Relaxed surfaces of Ca2Hf7O16 (R-3)

Miller indices refer to the conventional cell with roughly a = 6.3 Å, c = 26.3 Å. A slab's termination, or an adsorbate's site, needn't be the most stable one. Unless it was free, the lattice is the bulk crystal's, which may come from another functional.

A (11-23) slab (8 Ca, 28 Hf and 64 O atoms), relaxed in r2SCAN+rVV10 with the first 46 atoms held:
100
Lattice="9.4898 0 0 2.0983 10.7272 0 0 0 25.8933" pbc="T T F"
O 2.7 3.516 10.595
O 5.785 4.437 10.616
O 6.532 8.004 10.634
O 8.975 1.668 10.944
O 10.453 9.343 11.007
O 3.876 10.307 11.01
Hf 5.399 6.359 11.208
Hf 1.453 1.781 11.367
Hf 2.766 8.522 11.383
Hf 7.391 0.41 11.462
Hf 4.625 3.026 11.541
Ca 8.092 3.986 11.463
Ca 8.789 7.562 11.462
Hf 5.938 9.768 11.557
Hf 1.992 5.189 11.717
O 3.515 1.242 11.915
O 6.428 2.206 11.917
O 7.906 9.881 11.981
O 0.859 3.544 12.291
O 1.607 7.111 12.309
O 4.692 8.032 12.329
O 4.062 5.033 12.446
O 7.003 6.015 12.38
O 1.231 1.357 13.448
O 7.78 0.374 13.513
O 4.434 2.845 13.602
O 2.7 9.085 13.564
O 5.785 10.006 13.585
O 8.975 7.236 13.912
O 8.355 4.184 13.976
O 1.778 5.148 13.978
Hf 3.301 1.201 14.177
Hf 1.453 7.349 14.336
Ca 6.691 2.404 14.431
Hf 0.668 3.363 14.352
Hf 7.391 5.979 14.431
Ca 8.092 9.555 14.432
Hf 3.84 4.609 14.526
Hf 4.625 8.595 14.51
Hf 9.383 0.031 14.685
O 5.808 4.722 14.95
O 3.515 6.81 14.884
O 6.428 7.774 14.886
O 8.998 1.952 15.277
O 2.593 2.873 15.298
O 10.349 9.113 15.26
O 3.337 1.261 7.529
O 6.337 2.441 7.504
O 7.788 9.672 7.521
O 4.812 8.493 7.709
O 2.235 10.707 7.793
O 1.676 6.651 7.94
O 1.006 3.817 8.033
O 3.929 4.675 7.996
Hf 5.307 0.818 8.213
Hf 3.6 6.86 8.432
Ca 8.741 1.99 8.49
Hf 2.771 2.968 8.477
Ca 10.126 9.207 8.495
Hf 5.853 4.09 8.611
Hf 9.565 5.555 8.618
Hf 6.69 8.339 8.588
Hf 3.937 10.348 8.635
O 8.509 7.331 8.795
O 7.889 4.338 8.85
O 5.66 6.352 8.937
O 2.934 8.641 9.33
O 6.926 0.484 9.449
O 1.596 1.539 9.368
O 4.716 2.464 9.478
O 6.122 10.21 9.476
O 3.335 6.477 10.453
O 9.831 5.541 10.563
O 4.952 0.849 15.33
O 4.056 10.64 15.44
O 10.066 3.926 16.416
O 7.857 5.906 16.445
O 10.759 6.907 16.418
O 3.697 4.85 16.526
O 4.457 8.476 16.564
O 9.123 0.037 16.956
O 6.894 2.052 17.043
O 8.372 9.786 17.098
Hf 5.218 0.835 17.275
Hf 8.93 2.299 17.282
Hf 3.455 6.769 17.259
Hf 10.191 8.778 17.306
Hf 2.523 3.421 17.417
Ca 6.042 4.4 17.403
Ca 6.756 7.91 17.399
Hf 3.792 10.257 17.461
Hf 9.476 5.572 17.681
O 1.364 1.715 17.897
O 4.287 2.573 17.86
O 5.716 10.466 17.953
O 5.157 6.41 18.101
O 2.58 8.624 18.184
O 8.446 3.948 18.389
O 1.956 5.129 18.365
O 9.093 7.445 18.372

A (11-26) slab (8 Ca, 28 Hf and 64 O atoms), relaxed in r2SCAN+rVV10:
100
Lattice="10.9305 0 0 3.6435 10.7984 0 0 0 25.6208" pbc="T T F"
O 7.349 5.213 7.333
O 3.789 4.204 7.432
O 11.025 4.959 7.39
Hf 1.874 4.292 8.072
Hf 9.119 4.276 8.075
Hf 5.757 4.272 8.151
O 9.151 8.465 8.618
O 7.49 3.118 8.729
O 13.217 8.575 8.794
O 10.223 2.818 8.861
O 5.215 8.529 8.86
Ca 10.937 7.077 9.01
Ca 7.345 7.182 9.006
O 3.375 0.608 9.095
O 5.369 5.842 9.243
O 2.112 5.857 9.167
Hf 3.74 7.227 9.211
O 7.126 0.36 9.363
O 9.153 5.55 9.505
O 1.898 3.088 9.628
O 0.074 0.14 9.679
O 5.263 3.162 9.816
Hf 12.64 10.208 9.792
Hf 5.634 10.204 9.899
Hf 9.247 9.813 9.991
Hf 3.613 2.134 10.439
O 11.055 8.932 10.391
Hf 7.009 2.135 10.502
Hf 11.029 2.126 10.522
O 7.314 9.143 10.485
O 9.019 1.33 10.847
O 3.696 6.952 11.115
O 5.158 0.926 11.2
O 2.066 1.123 11.333
O 10.721 6.566 11.485
O 7.629 6.66 11.514
O 7.494 3.884 11.57
O 10.75 3.861 11.593
Hf 9.125 5.227 11.614
Ca 1.798 5.266 11.641
Ca 5.535 5.292 11.632
O 13.027 9.55 11.712
O 5.16 9.451 11.881
O 3.587 3.634 11.958
O 9.228 9.16 12.173
Hf 11.211 8.306 12.361
Hf 7.124 8.413 12.39
O 7.226 1.423 12.547
O 10.842 1.421 12.596
Hf 9.049 0.523 12.85
Hf 3.703 8.166 12.771
O 12.841 7.268 13.025
O 5.527 7.265 13.074
Hf 5.628 0.276 13.231
Hf 1.541 0.383 13.259
O 7.168 10.327 13.448
O 9.165 5.055 13.663
O 11.235 10.036 13.739
O 3.369 9.937 13.908
Ca 7.217 3.396 13.989
Ca 10.954 3.422 13.98
Hf 3.628 3.461 14.006
O 2.002 4.827 14.027
O 5.124 2.029 14.107
O 2.032 2.123 14.135
O 5.258 4.805 14.05
O 10.686 7.565 14.288
O 7.594 7.762 14.421
O 9.056 1.736 14.505
O 3.733 7.359 14.774
Hf 5.743 6.553 15.119
Hf 12.654 6.563 15.099
O 9.082 10.344 15.136
Hf 9.139 6.554 15.182
O 5.341 10.555 15.23
Hf 7.149 9.674 15.629
Hf 10.762 9.283 15.722
O 7.489 5.527 15.805
Hf 3.756 9.279 15.828
O 12.678 8.549 15.942
O 10.854 5.601 15.992
O 3.599 3.138 16.116
O 5.626 8.328 16.257
Hf 9.012 1.461 16.41
O 7.383 2.846 16.377
O 10.641 2.832 16.454
O 9.377 8.08 16.526
Ca 5.408 1.507 16.615
Ca 1.815 1.611 16.611
O 10.465 0.113 16.827
O 7.538 0.16 16.76
O 2.53 5.87 16.76
O 5.262 5.571 16.892
O 3.601 0.224 17.003
Hf 3.634 4.413 17.546
Hf 6.996 4.417 17.47
Hf 10.879 4.397 17.549
O 1.728 3.73 18.231
O 8.963 4.485 18.189
O 5.403 3.476 18.287

A (0001) slab (4 Ca, 14 Hf and 32 O atoms), relaxed in r2SCAN+rVV10:
50
Lattice="6.3107 0 0 -3.1554 5.4653 0 0 0 30.9337" pbc="T T F"
O -0.907 1.575 7.5
O 2.245 3.892 7.5
O -1.338 5.463 7.5
Hf 4.023 0 8.117
Hf 1.144 1.981 8.117
Hf -2.011 3.484 8.117
O 3.155 1.822 8.656
O 0 3.644 8.669
O 4.507 0.009 10.036
O 0.91 1.558 10.036
O 4.049 3.898 10.036
Hf 0 0 11.109
Ca 3.155 1.822 11.058
Ca 0 3.644 11.057
O -0.872 1.567 12.147
O 2.234 3.927 12.147
O -1.362 5.437 12.147
O 3.155 1.822 13.537
O 0 3.644 13.578
Hf -1.166 2.039 14.087
Hf 1.973 3.436 14.087
Hf -0.806 5.456 14.087
O 4.542 0.071 14.662
O 0.946 1.496 14.662
O 3.978 3.898 14.662
O -0.946 2.147 16.272
O 1.768 3.572 16.272
O -0.823 5.211 16.272
Hf 4.338 0.208 16.847
Hf 1.166 1.604 16.847
Hf 3.962 3.653 16.847
O 0 0 17.356
O 3.155 1.822 17.397
O 0.872 2.076 18.787
O -1.793 3.672 18.787
O 0.921 5.182 18.787
Hf 0 3.644 19.825
Ca 0 0 19.877
Ca 3.155 1.822 19.876
O -0.91 2.086 20.897
O 1.804 3.634 20.897
O -0.894 5.21 20.897
O 0 0 22.265
O 3.155 1.822 22.277
Hf 2.011 0.159 22.817
Hf 5.167 1.662 22.817
Hf 2.288 3.644 22.817
O 0.907 2.068 23.434
O -1.817 3.646 23.434
O 0.911 5.216 23.434

A (11-23) slab (12 Ca, 42 Hf and 96 O atoms), relaxed in r2SCAN+rVV10 with the first 50 atoms held:
150
Lattice="9.4898 0 0 2.0983 10.7272 0 0 0 31.8308" pbc="T T F"
O 1.231 1.357 13.448
O 7.78 0.374 13.513
O 4.434 2.845 13.602
O 2.7 9.085 13.564
O 5.785 10.006 13.585
O 8.975 7.236 13.912
O 8.355 4.184 13.976
O 1.778 5.148 13.978
Hf 3.301 1.201 14.177
Hf 1.453 7.349 14.336
Ca 6.691 2.404 14.431
Hf 0.668 3.363 14.352
Hf 7.391 5.979 14.431
Ca 8.092 9.555 14.432
Hf 3.84 4.609 14.526
Hf 4.625 8.595 14.51
Hf 9.383 0.031 14.685
O 5.808 4.722 14.95
O 3.515 6.81 14.884
O 6.428 7.774 14.886
O 4.905 0.857 15.349
O 8.998 1.952 15.277
O 2.593 2.873 15.298
O 10.349 9.113 15.26
O 4.062 10.602 15.415
O 10.72 6.925 16.416
O 10.091 3.927 16.533
O 7.78 5.943 16.482
O 3.686 4.848 16.554
O 4.434 8.414 16.571
O 6.877 2.078 16.881
O 8.355 9.753 16.945
O 11.267 10.717 16.947
Hf 3.301 6.769 17.145
Hf 8.845 2.191 17.305
Hf 10.158 8.932 17.321
Hf 5.293 0.821 17.4
Ca 5.994 4.396 17.4
Ca 6.691 7.973 17.399
Hf 2.527 3.437 17.479
Hf 3.84 10.178 17.495
Hf 9.383 5.6 17.654
O 1.417 1.652 17.853
O 4.33 2.616 17.855
O 5.808 10.291 17.918
O 8.251 3.955 18.228
O 8.998 7.521 18.246
O 4.905 6.426 18.318
O 2.593 8.442 18.267
O 1.964 5.444 18.383
O 3.303 1.253 7.461
O 6.311 2.44 7.485
O 7.786 9.698 7.514
O 4.849 8.471 7.552
O 2.228 10.719 7.592
O 3.915 4.671 8.017
O 1.676 6.732 7.988
O 1.01 3.814 8.08
Hf 5.305 0.831 8.208
Hf 4.016 10.413 8.241
Hf 3.606 6.91 8.435
Ca 8.741 2.001 8.47
Hf 2.755 2.975 8.522
Ca 10.143 9.202 8.461
Hf 5.851 4.096 8.598
Hf 6.689 8.343 8.552
Hf 9.559 5.578 8.651
O 8.501 7.341 8.726
O 7.884 4.368 8.752
O 5.662 6.371 8.931
O 3.12 8.788 9.318
O 6.918 0.504 9.429
O 1.615 1.409 9.35
O 6.014 10.208 9.422
O 4.707 2.452 9.476
O 3.356 6.52 10.429
O 2.67 3.506 10.585
O 5.854 4.411 10.604
O 9.822 5.549 10.582
O 6.591 8.047 10.595
O 8.934 1.72 10.915
O 10.421 9.335 10.94
Hf 5.456 6.384 11.148
O 3.793 10.341 11.347
Hf 7.357 0.419 11.444
Hf 1.418 1.704 11.358
Hf 2.773 8.585 11.355
Ca 8.084 3.955 11.526
Ca 8.771 7.625 11.513
Hf 5.868 9.807 11.527
Hf 4.641 3.02 11.554
Hf 2.02 5.181 11.76
O 3.535 1.255 11.913
O 6.441 2.224 11.975
O 7.875 9.913 11.974
O 0.87 3.55 12.293
O 1.626 7.109 12.292
O 4.714 8.012 12.286
O 4.053 5.025 12.415
O 7.016 6.029 12.367
O 8.632 1.775 19.416
O 5.668 0.772 19.464
O 2.325 3.25 19.538
O 10.068 9.516 19.545
O 3.667 10.419 19.539
O 6.243 4.576 19.855
O 9.15 5.545 19.918
O 6.907 7.614 19.857
Hf 1.175 1.619 20.071
Ca 4.601 2.845 20.305
Hf 8.043 3.78 20.276
Hf 8.915 7.721 20.304
Ca 6.012 9.902 20.318
Hf 5.328 6.381 20.386
Hf 1.776 5.097 20.473
O 1.501 7.187 20.484
Hf 2.52 8.942 20.476
Hf 7.229 0.417 20.683
O 3.751 5.081 20.916
O 4.362 8.192 20.891
O 2.863 1.251 21.248
O 6.831 2.389 21.227
O 10.015 3.295 21.246
O 8.192 9.481 21.236
O 9.329 0.281 21.402
O 7.978 4.348 22.355
O 5.767 6.296 22.402
O 8.769 7.319 22.409
O 1.579 5.392 22.481
O 2.173 8.739 22.513
O 7.023 0.429 22.899
O 4.801 2.432 23.078
O 6.281 10.186 23.105
Hf 3.125 1.222 23.18
Hf 6.833 2.704 23.233
Hf 9.929 3.825 23.308
Hf 8.094 9.185 23.279
Ca 3.944 4.799 23.361
Ca 4.64 8.325 23.37
Hf 11.177 10.617 23.396
Hf 7.38 5.969 23.623
Hf 10.767 7.114 23.59
O 1.519 0.068 23.843
O 8.769 2.129 23.814
O 2.184 2.987 23.751
O 3.066 6.808 24.239
O 6.373 4.36 24.346
O 6.997 7.829 24.317
O 9.934 9.057 24.279
O 9.382 5.548 24.369

A (02-27) slab (10 Ca, 35 Hf and 80 O atoms), relaxed in r2SCAN+rVV10 with the first 49 atoms held:
125
Lattice="6.3107 0 0 3.1554 21.6736 0 0 0 26.9672" pbc="T T F"
O 6.311 18.624 11.308
Hf 5.146 3.624 11.393
O 1.769 6.296 11.438
O 7.244 9.277 11.617
Hf 3.965 6.809 11.711
O 1.798 0.834 11.929
O 4.021 19.889 11.925
Ca 3.155 10.302 12.011
O 6.311 13.392 12.007
O 0.946 3.771 12.168
O 5.488 16.489 12.322
Hf 7.492 17.225 12.29
O 3.978 14.413 12.436
Hf 8.285 13.678 12.468
O 5.364 5.458 12.589
Ca 6.311 20.6 12.746
O 4.513 8.395 12.828
O 5.445 11.014 12.832
O 3.155 17.51 12.75
Hf 2.346 2.42 13.047
O 8.533 21.626 13.141
O 4.542 2.933 13.32
Hf 1.164 5.605 13.365
O 3.155 12.278 13.45
O 3.155 6.179 13.518
Hf 6.311 9.229 13.484
Hf 5.146 12.853 13.602
O 8.08 15.525 13.647
O 7.244 18.506 13.826
Hf 3.965 16.038 13.92
O 7.176 7.444 14.135
O 1.798 10.063 14.139
O 3.155 0.948 14.217
Ca 3.155 19.531 14.221
O 7.257 13 14.378
O 2.333 4.044 14.531
Hf 4.337 4.78 14.499
O 0.822 1.969 14.645
Hf 5.129 1.233 14.678
O 5.364 14.686 14.799
O 6.311 5.066 14.96
Ca 3.155 8.156 14.956
O 4.513 17.624 15.038
O 5.445 20.243 15.042
Hf 2.346 11.649 15.257
O 5.378 9.181 15.351
O 4.542 12.162 15.53
Hf 7.475 14.834 15.575
O 3.155 21.507 15.659
O 5.453 4.102 7.389
O 3.379 16.552 7.491
O 4.634 7.273 7.738
O 7.128 17.601 8.082
Hf 5.117 16.846 8.27
Ca 6.458 2.354 8.408
Hf 5.493 5.57 8.53
O 2.446 14.079 8.485
O 2.205 3.019 8.826
O 1.184 6.201 8.853
O 3.85 10.632 8.883
O 6.295 15.353 8.924
Hf 8.378 15.995 8.932
Hf 4.661 8.719 8.97
O 6.546 9.403 9.052
Hf 3.29 12.495 9.243
O 5.003 18.618 9.211
O 1.018 0.253 9.379
Hf 7.068 19.063 9.539
Ca 3.025 1.211 9.92
O 6.302 4.161 9.859
O 4.957 13.104 9.928
O 4.109 16.184 9.991
Hf 1.991 4.469 10.088
Hf 1.163 7.876 10.087
O 7.666 20.848 10.124
O 3.997 5.258 10.15
O 8.523 17.892 10.348
O 5.515 7.376 10.383
O 3.168 8.351 10.367
O 5.359 1.766 10.637
Ca 6.389 11.237 10.626
Hf 5.581 14.868 10.822
O 2.215 12.226 10.894
Hf 0.062 0.025 11.04
O 7.694 15.364 11.043
Hf 4.29 18.071 11.174
O 3.153 3.156 11.294
O 3.158 15.302 15.673
Hf 2.021 0.387 15.793
O 4.928 3.094 15.925
Hf 6.249 18.432 15.928
Hf 0.73 3.59 16.145
O 4.096 6.232 16.073
Ca 6.232 7.221 16.341
O 7.262 16.691 16.331
O 4.098 0.566 16.619
O 3.142 10.107 16.6
O 7.107 11.082 16.584
O 2.314 13.2 16.817
O 8.111 19.284 16.843
Hf 5.148 10.582 16.88
Hf 4.319 13.989 16.88
O 2.202 2.274 16.976
O 1.354 5.353 17.039
Ca 3.286 17.247 17.048
O 6.319 14.297 17.109
Hf 8.709 21.068 17.428
O 5.293 18.205 17.588
Hf 3.02 5.963 17.725
O 4.463 21.514 17.756
O 6.076 9.055 17.915
Hf 4.243 2.463 18.035
O 6.326 3.105 18.043
Hf 1.65 9.739 17.997
O 2.461 7.825 18.085
O 5.127 12.257 18.114
O 4.106 15.439 18.141
Hf 7.128 12.888 18.437
O 3.865 4.379 18.483
Ca 6.164 16.104 18.559
Hf 1.193 1.612 18.697
O 5.493 0.857 18.885
O 1.677 11.185 19.229
O 2.932 1.905 19.476
O 7.169 14.356 19.578

A (02-21) slab (8 Ca, 28 Hf and 64 O atoms), relaxed in r2SCAN+rVV10:
100
Lattice="6.3107 0 0 -3.1554 17.6194 0 0 0 25.6924" pbc="T T F"
O 1.478 3.978 7.547
O 3.669 6.078 7.491
O 1.442 7.862 7.668
O -0.908 9.958 7.814
Hf 1.718 5.952 7.896
Ca 3.346 9.034 7.884
O 3.264 11.514 7.981
O 0.844 12.694 8.057
O 1.83 16.28 8.137
Hf -1.085 11.776 8.41
O -1.258 14.123 8.539
Hf 0.785 14.624 8.614
O 1.484 1.157 8.68
Hf 3.144 17.523 9.039
Hf 2.203 3.02 9.08
O 4.284 3.466 9.113
Hf 4.442 5.624 9.22
O 0.094 6.016 9.228
Ca 0.159 8.692 9.357
Hf 2.117 11.78 9.569
O 2.441 5.273 9.77
O 4.169 7.575 9.808
O 2.399 9.79 9.914
O 0.103 11.139 9.938
O 2.215 13.96 9.941
O 5.216 0.785 10.365
O -2.173 12.254 10.354
O 0.064 15.188 10.401
O -2.233 16.468 10.361
Hf -1.928 14.381 10.486
O 0.805 3.378 10.64
O 3.065 2.152 10.884
Ca -0.061 17.443 10.915
Hf 5.009 2.786 11.039
O 5.051 4.912 11.237
Hf 0.851 5.582 11.166
O 1.307 7.517 11.229
Hf 3.188 8.544 11.323
O -1.403 9.625 11.615
Hf -0.743 11.508 11.754
O 1.439 12.093 11.777
Hf 1.212 14.275 11.976
O 3.184 14.767 12.15
O -0.813 13.632 12.188
Hf 1.909 2.618 12.481
O -0.061 1.984 12.567
O 2.196 4.787 12.63
Ca 3.147 17.192 12.642
O 0.944 16.168 12.685
O 4.051 7.288 12.791
O 2.26 0.674 12.902
Ca 0.009 8.389 13.05
O 2.212 9.414 13.008
O 4.115 3.175 13.062
O 0.061 5.978 13.125
Hf 4.401 5.345 13.211
O -0.029 10.814 13.543
O 3.968 11.95 13.504
Hf 1.944 11.306 13.716
O 1.716 13.488 13.915
Hf -2.412 14.073 13.938
O -1.752 15.956 14.077
Hf -0.033 17.037 14.37
O 5.003 0.446 14.463
Hf 5.46 2.38 14.526
O 1.26 3.05 14.456
Hf 1.302 5.176 14.653
O 3.246 5.81 14.808
Ca 3.217 8.139 14.777
O -0.805 4.584 15.052
Hf -1.228 11.2 15.207
O 1.095 7.177 15.328
O -0.922 9.113 15.332
O 3.091 10.393 15.292
O -0.982 13.328 15.339
O 0.941 11.622 15.752
O 3.052 14.442 15.754
O 0.757 15.791 15.779
O 2.142 0.387 15.884
O 3.87 2.689 15.922
Hf 1.039 13.802 16.124
Ca 2.997 16.89 16.335
O -0.094 1.946 16.464
Hf 1.869 2.338 16.472
O 2.027 4.496 16.58
Hf 4.108 4.942 16.612
Hf 0.012 8.058 16.653
O 4.827 6.805 17.013
Hf 2.371 10.958 17.078
O -1.898 11.458 17.153
Hf -2.07 13.805 17.282
O 1.325 9.301 17.555
O 2.311 12.888 17.636
O -0.108 14.068 17.711
Hf 4.593 2.01 17.797
Ca -0.191 16.548 17.809
O -2.247 15.624 17.878
O 4.869 0.1 18.024
O 4.833 3.984 18.146
O 2.641 1.884 18.201

A (12-38) slab (12 Ca, 42 Hf and 96 O atoms), relaxed in r2SCAN+rVV10 with the first 61 atoms held:
150
Lattice="11.3966 0 0 4.4075 15.1635 0 0 0 26.7208" pbc="T T F"
O 8.618 3.972 11.282
Hf 12.202 5.442 11.358
Hf 4.515 14.082 11.518
O 3.692 0.388 11.594
O 10.517 6.921 11.725
Ca 3.244 8.061 11.73
O 7.111 9.736 11.744
O 12.053 3.374 11.869
O 5.247 6.514 11.855
Hf 2.095 1.647 12.022
O 12.503 9.286 12.009
O 9.224 12.131 12.149
O 2.609 5.714 12.216
Hf 4.408 4.658 12.313
Hf 7.81 13.607 12.265
O 6.206 3.602 12.409
Hf 5.412 10.872 12.36
O 3.998 12.348 12.476
O 7.709 0.03 12.616
Hf 6.72 7.669 12.603
O 3.568 2.802 12.77
O 8.159 5.942 12.756
Ca 5.571 1.255 12.895
O 9.695 2.395 12.9
O 6.112 14.743 12.881
O 5.123 8.927 13.031
Hf 8.707 10.397 13.107
Hf 8.01 3.874 13.267
O 11.594 5.344 13.343
O 7.022 11.876 13.474
Ca 11.146 13.017 13.479
O 15.013 14.691 13.493
O 8.558 8.33 13.617
O 13.149 11.469 13.604
Hf 9.997 6.602 13.771
O 9.008 14.241 13.757
O 1.322 1.923 13.898
Hf 11.305 3.399 14.014
O 10.511 10.669 13.964
Hf 8.907 0.664 14.109
Hf 12.31 9.613 14.061
O 7.493 2.14 14.225
O 2.711 8.557 14.158
O 4.214 4.985 14.365
Hf 14.622 12.624 14.352
O 11.47 7.758 14.519
O 4.665 10.897 14.505
O 9.606 4.535 14.63
Ca 2.077 6.21 14.643
O 6.2 7.35 14.648
O 13.025 13.883 14.78
Hf 0.805 0.189 14.856
Hf 4.515 8.83 15.016
O 8.099 10.299 15.091
O 10.517 1.668 15.223
Ca 3.244 2.808 15.228
O 7.111 4.483 15.242
O 5.247 1.261 15.353
O 5.063 13.285 15.366
O 12.503 4.033 15.506
Hf 6.502 11.557 15.52
O 12.275 5.873 7.316
O 1.823 2.841 7.694
O 3.885 5.506 8.037
Hf 11.831 4.169 8.267
O 3.329 8.443 8.306
O 5.479 11.573 8.272
Hf 2.32 6.674 8.379
O 7.189 14.898 8.351
O 4.834 2.114 8.473
Hf 3.56 3.586 8.749
O 10.976 2.347 8.84
Hf 4.681 9.85 8.838
O 6.246 8.755 8.914
Hf 1.125 1.003 8.966
Hf 6.709 12.91 9.12
O 7.559 5.15 9.25
O 8.211 11.126 9.232
O 9.589 7.927 9.385
O 5.095 14.221 9.444
O 1.855 4.743 9.548
Ca 5.742 6.322 9.45
Hf 4.281 0.495 9.629
O 11.476 10.49 9.666
O 10.654 4.749 9.922
Hf 8.056 9.145 9.873
O 2.633 1.944 9.961
Ca 6.783 3.063 10.048
O 8.629 13.538 10.028
O 12.763 7.241 10.106
O 8.729 1.484 10.2
O 4.655 4.23 10.27
Hf 9.938 11.739 10.301
O 6.133 0.657 10.357
Hf 11.238 8.684 10.548
Hf 8.835 5.897 10.551
O 7.467 7.377 10.717
O 4.161 10.16 10.716
Hf 12.332 14.864 10.743
Hf 10.173 2.669 10.834
O 11.462 12.981 10.843
O 14.064 13.841 10.764
O 0.315 1.008 10.948
O 6.179 12.606 11.056
O 9.604 9.808 11.223
Ca 13.346 11.506 11.256
O 2.615 0.418 15.619
O 9.229 6.839 15.602
Hf 5.528 5.619 15.931
O 10.639 13.5 15.857
Hf 7.901 8.377 15.969
O 12.169 10.092 15.994
Hf 8.83 14.564 16.005
Hf 6.697 2.531 16.087
O 4.045 7.053 16.143
O 8.079 0.708 16.173
O 8.005 12.655 16.246
Ca 10.06 11.144 16.348
O 6.095 9.472 16.428
O 14.059 12.357 16.359
Hf 8.743 5.1 16.618
O 5.263 3.8 16.741
O 3.433 9.503 16.704
O 0.146 0.139 16.805
Hf 12.457 13.709 16.765
O 7.163 6.392 17.028
O 8.435 3.082 17.127
Ca 11.096 7.694 17.115
O 9.282 9.054 17.113
Hf 9.908 1.38 17.232
O 5.643 11.875 17.293
O 13.131 6.169 17.389
O 2.464 3.034 17.534
Hf 12.343 4.219 17.475
O 10.459 5.373 17.503
Hf 13.307 10.727 17.612
Hf 4.283 13.357 17.716
Hf 3.007 7.786 17.808
O 11.877 12.122 17.869
O 8.478 14.798 17.891
Ca 2.111 0.852 18.016
O 13.853 14.623 18.02
O 11.146 2.628 18.067
O 12.833 8.897 18.359
Hf 5.196 10.146 18.408
O 3.553 11.467 18.691
Ca 7.371 12.727 18.66
O 5.604 14.046 18.909
O 4.438 8.308 18.972
O 6.66 10.705 19.409

A (2-1-16) slab (12 Ca, 42 Hf and 96 O atoms), relaxed in r2SCAN+rVV10:
150
Lattice="10.9305 0 0 3.6435 10.7984 0 0 0 30.4657" pbc="T T F"
O 5.726 2.594 7.429
O 5.875 5.63 7.481
O 9.096 9.925 7.54
O 8.479 3.694 7.759
O 7.901 0.37 8.018
O 10.983 1.321 7.982
O 11.589 4.748 8.003
O 2.622 7.557 7.95
Ca 4.864 7.313 8.115
O 10.1 6.882 8.227
Hf 5.848 0.88 8.406
Hf 6.478 4.092 8.367
Hf 9.133 1.816 8.638
Hf 9.71 4.948 8.742
Hf 12.273 6.373 8.836
Hf 1.829 1.638 8.917
Ca 13.031 9.548 8.853
O 3.789 1.243 8.977
Hf 9.524 8.695 8.953
O 7.267 2.29 9.769
O 7.852 8.274 9.834
O 9.958 3.254 9.921
O 7.908 5.309 9.992
O 11.45 8.182 9.998
O 9.539 10.437 10.112
O 1.54 0.254 10.191
O 1.836 3.12 10.205
O 2.776 5.778 10.227
O 9.448 0.564 10.253
O 5.416 4.016 10.312
O 5.437 7.025 10.277
O 10.931 5.588 10.47
O 3.36 8.924 10.763
Hf 3.561 3.768 11.173
Hf 7.183 7.018 11.196
Ca 7.388 10.731 11.174
Hf 7.334 3.65 11.281
Hf 3.785 7.121 11.408
Ca 7.463 0.187 11.549
Hf 10.928 0.015 11.553
Hf 11.049 3.729 11.582
Hf 11.128 7.143 11.778
O 4.081 2.184 12.286
O 9.143 7.049 12.321
O 10.948 1.916 12.448
O 9.118 3.905 12.357
O 6.94 5.351 12.541
O 7.06 2.206 12.644
O 1.928 3.822 12.589
O 3.962 5.216 12.586
O 7.287 8.659 12.629
O 12.984 7.259 12.703
O 10.918 8.879 12.81
O 5.279 10.505 12.791
O 13.004 10.519 12.876
O 5.08 7.433 12.955
O 11.029 5.502 13.164
O 9.073 10.739 13.189
Hf 9.057 8.829 13.732
Hf 8.954 5.386 13.778
Ca 1.823 1.829 13.949
Hf 5.419 1.859 13.903
Hf 2.083 5.383 13.866
Ca 9.152 1.88 14.02
Hf 5.458 5.676 14.11
Hf 5.712 9.041 14.059
Hf 12.5 9.084 14.173
O 5.411 3.758 14.751
O 3.542 8.941 14.892
O 7.318 5.641 15.008
O 9.431 3.982 15.131
O 3.664 5.735 15.078
O 9.347 7.087 15.06
O 3.829 1.53 15.184
O 7.581 9.161 15.188
O 6.965 1.551 15.334
O 1.636 4.002 15.281
O 12.458 7.169 15.278
O 10.692 9.243 15.406
O 5.445 10.595 15.388
O 12.722 10.689 15.458
O 5.567 7.39 15.574
O 10.984 1.774 15.714
Hf 7.539 7.246 16.292
Ca 7.244 3.652 16.446
Hf 3.397 7.29 16.407
Hf 3.651 10.654 16.355
Ca 3.642 3.703 16.517
Hf 3.382 0.15 16.599
Hf 10.977 3.673 16.562
Hf 7.442 0.146 16.688
Hf 10.983 7.502 16.733
O 5.367 0.03 17.301
O 10.966 5.592 17.277
O 4.029 8.897 17.51
O 7.036 5.811 17.59
O 3.83 5.826 17.674
O 9.122 7.451 17.655
O 9.336 3.326 17.821
O 12.752 7.672 17.836
O 7.056 9.071 17.763
O 9.455 0.181 17.924
O 1.503 0.317 17.88
O 3.538 1.71 17.877
O 5.447 3.616 18.018
O 7.278 1.628 18.108
O 10.896 9.281 18.144
O 1.384 3.348 18.18
Hf 8.912 9.188 18.687
Hf 5.347 1.803 18.884
Ca 8.933 5.346 18.916
Hf 5.468 5.517 18.913
Hf 5.324 9.21 19.058
Hf 9.062 1.882 19.184
Hf 1.904 1.764 19.292
Ca 12.651 5.6 19.291
Hf 12.856 9.313 19.27
O 5.749 7.406 19.703
O 9.108 10.742 19.995
O 10.98 1.516 20.153
O 6.948 4.968 20.213
O 3.672 9.306 20.189
O 6.333 10.552 20.239
O 3.629 2.412 20.26
O 3.925 5.278 20.274
O 10.5 5.894 20.353
O 8.487 0.223 20.474
O 6.438 2.279 20.545
O 8.589 8.149 20.468
O 12.188 8.057 20.632
O 9.129 3.242 20.696
Hf 3.637 3.894 21.549
O 1.676 4.289 21.489
Hf 10.516 7.636 21.513
Ca 7.009 6.782 21.612
Hf 7.766 9.958 21.629
Hf 6.686 0.584 21.724
Hf 7.262 3.716 21.828
Hf 9.917 1.44 22.099
Hf 10.548 4.652 22.06
O 9.939 9.448 22.239
O 8.495 5.162 22.447
Ca 4.245 9.018 22.351
O 4.807 0.784 22.463
O 5.413 4.211 22.484
O 6.486 8.773 22.515
O 7.916 1.838 22.706
O 10.943 6.405 22.926
O 10.67 2.938 23.037
O 14.164 10.701 22.985
